Relaxed crystal structures

Cs2SnSe2S (C2/m), relaxed in r2SCAN+rVV10:
{"group": "C2/m", "cell": {"a": 14.585, "b": 7.39, "c": 10.487, "beta": 125.62}, "sites": [["Cs", "4i", 0.203, 0, 0.8227], ["Cs", "4i", 0.5825, 0, 0.3541], ["Sn", "4i", 0.1182, 0, 0.1871], ["Se", "4i", 0.3047, 0, 0.2338], ["Se", "4i", 0.1075, 0, 0.4132], ["S", "4g", 0, 0.246, 0]]}

Rb2PtSnSe4 (I4/mcm), relaxed in r2SCAN+rVV10:
{"group": "I4/mcm", "cell": {"a": 8.064, "c": 14.273}, "sites": [["Rb", "4a", 0, 0, 0.25], ["Rb", "4c", 0, 0, 0], ["Sn", "4b", 0, 0.5, 0.25], ["Pt", "4d", 0, 0.5, 0], ["Se", "16l", 0.1557, 0.6557, 0.1219]]}

K4SnSe4 (P-43n), relaxed in r2SCAN+rVV10:
{"group": "P-43n", "cell": {"a": 13.444}, "sites": [["K", "8e", 0.8496, 0.8496, 0.8496], ["K", "24i", 0.4107, 0.6344, 0.1495], ["Sn", "2a", 0, 0, 0], ["Sn", "6c", 0.25, 0.5, 0], ["Se", "8e", 0.1081, 0.1081, 0.1081], ["Se", "24i", 0.1481, 0.6037, 0.1186]]}
